Relaxed structures from a DFT study of the Σ3 (77-5)/(-1 -1 11)[1-10] asymmetric tilt grain boundary in fcc Cu

They can include metastable forms and reference structures, such as a clean host or a free molecule. Learned potentials proposed many of the starting structures, and made any amorphous part.

One form of the boundary (Cu76), relaxed in r2SCAN:
76
Lattice="2.5284 0 0 1.2642 14.0205 -0.0141 0 3.5602 24.8156" pbc="T T T"
Cu 3.16 12.906 0.137
Cu 1.896 10.776 0.578
Cu 1.896 6.396 1.023
Cu 3.16 8.663 0.985
Cu 0.632 4.223 1.302
Cu 1.896 2.146 1.82
Cu 1.896 13.931 2.04
Cu 3.16 11.688 2.461
Cu 0.632 7.342 3.011
Cu 1.896 5.18 3.163
Cu 1.896 9.602 3.164
Cu 0.632 3.203 3.885
Cu 1.896 0.973 3.961
Cu 1.896 12.789 4.22
Cu 0.632 5.895 5.091
Cu 3.16 8.445 5.135
Cu 3.16 10.902 5.222
Cu 0.632 1.877 5.937
Cu 3.16 13.679 6.071
Cu 1.896 4.084 6.222
Cu 1.896 7.024 6.822
Cu 1.896 9.514 7.021
Cu 1.896 11.946 7.314
Cu 1.896 14.503 7.967
Cu 0.632 2.949 8.122
Cu 0.632 5.406 8.222
Cu 0.632 8.013 8.693
Cu 3.16 10.484 8.988
Cu 3.16 12.92 9.356
Cu 1.896 1.516 9.793
Cu 1.896 4.026 9.998
Cu 1.896 6.489 10.23
Cu 1.896 9.011 10.63
Cu 1.896 11.471 10.969
Cu 1.896 13.972 11.273
Cu 0.632 2.549 11.655
Cu 0.632 5.056 11.917
Cu 0.632 7.532 12.212
Cu 3.16 10.024 12.607
Cu 3.16 12.499 12.902
Cu 3.16 15.007 13.164
Cu 1.896 3.584 13.546
Cu 1.896 6.085 13.85
Cu 1.896 8.545 14.189
Cu 1.896 11.066 14.59
Cu 1.896 13.529 14.822
Cu 1.896 16.04 15.026
Cu 0.632 4.636 15.463
Cu 0.632 7.072 15.831
Cu 3.16 9.542 16.126
Cu 3.16 12.149 16.597
Cu 3.16 14.607 16.697
Cu 1.896 3.053 16.853
Cu 1.896 5.61 17.506
Cu 1.896 8.042 17.798
Cu 1.896 10.532 17.997
Cu 1.896 13.472 18.597
Cu 0.632 3.877 18.749
Cu 3.16 15.679 18.882
Cu 0.632 6.653 19.598
Cu 0.632 9.111 19.685
Cu 3.16 11.661 19.729
Cu 1.896 4.767 20.599
Cu 3.16 14.352 20.934
Cu 1.896 16.582 20.858
Cu 1.896 7.954 21.655
Cu 1.896 12.376 21.656
Cu 3.16 10.213 21.808
Cu 0.632 5.867 22.358
Cu 1.896 3.624 22.779
Cu 1.896 15.409 22.999
Cu 3.16 13.332 23.517
Cu 0.632 8.893 23.834
Cu 1.896 11.16 23.796
Cu 1.896 6.78 24.241
Cu 0.632 4.65 24.682

One form of the boundary (Cu77), relaxed in r2SCAN:
77
Lattice="2.5284 0 0 1.2642 14.0205 0.0105 0 -3.2842 25.1782" pbc="T T T"
Cu 2.528 5.946 0.126
Cu 1.264 3.758 0.382
Cu 2.528 1.569 0.715
Cu 2.528 13.479 1.193
Cu 1.264 11.276 1.522
Cu 2.528 9.093 1.847
Cu 1.264 6.987 2.182
Cu 2.528 4.785 2.293
Cu 1.264 2.583 2.591
Cu 2.528 0.52 3.141
Cu 2.528 12.315 3.393
Cu 1.264 10.046 3.762
Cu 1.264 5.716 4.269
Cu 2.528 3.557 4.429
Cu 2.528 7.948 4.403
Cu 1.264 1.596 5.206
Cu 2.528 -0.64 5.294
Cu 2.528 11.155 5.543
Cu 1.264 4.255 6.356
Cu 1.264 6.798 6.402
Cu 1.264 9.249 6.495
Cu 1.264 0.268 7.26
Cu 1.264 12.064 7.392
Cu 2.528 2.482 7.549
Cu 2.528 5.371 8.097
Cu 2.528 7.863 8.294
Cu 2.528 10.307 8.601
Cu 1.264 -1.136 9.288
Cu 1.264 1.337 9.44
Cu 1.264 3.794 9.55
Cu 1.264 6.357 9.978
Cu 1.264 8.829 10.258
Cu 1.264 11.292 10.663
Cu 2.528 -0.09 11.106
Cu 2.528 2.417 11.315
Cu 2.528 4.864 11.578
Cu 2.528 7.337 11.919
Cu 2.528 9.802 12.214
Cu 1.264 -1.633 12.59
Cu 1.264 0.953 12.967
Cu 1.264 3.419 13.262
Cu 1.264 5.891 13.602
Cu 1.264 8.338 13.866
Cu 1.264 10.845 14.075
Cu 2.528 -0.537 14.517
Cu 2.528 1.927 14.923
Cu 2.528 4.398 15.202
Cu 2.528 6.961 15.63
Cu 2.528 9.418 15.741
Cu 2.528 11.891 15.893
Cu 1.264 0.448 16.58
Cu 1.264 2.892 16.886
Cu 1.264 5.384 17.083
Cu 1.264 8.273 17.632
Cu 2.528 -1.308 17.789
Cu 2.528 10.487 17.921
Cu 2.528 1.507 18.686
Cu 2.528 3.957 18.779
Cu 2.528 6.5 18.825
Cu 1.264 -0.4 19.638
Cu 1.264 11.395 19.887
Cu 2.528 9.159 19.975
Cu 1.264 2.807 20.777
Cu 1.264 7.199 20.752
Cu 2.528 5.039 20.911
Cu 2.528 0.709 21.419
Cu 1.264 -1.56 21.787
Cu 1.264 10.235 22.04
Cu 2.528 8.172 22.59
Cu 1.264 5.97 22.888
Cu 2.528 3.768 22.998
Cu 1.264 1.663 23.333
Cu 2.528 -0.521 23.659
Cu 1.264 -2.724 23.988
Cu 1.264 9.186 24.466
Cu 2.528 6.998 24.799
Cu 1.264 4.809 25.055
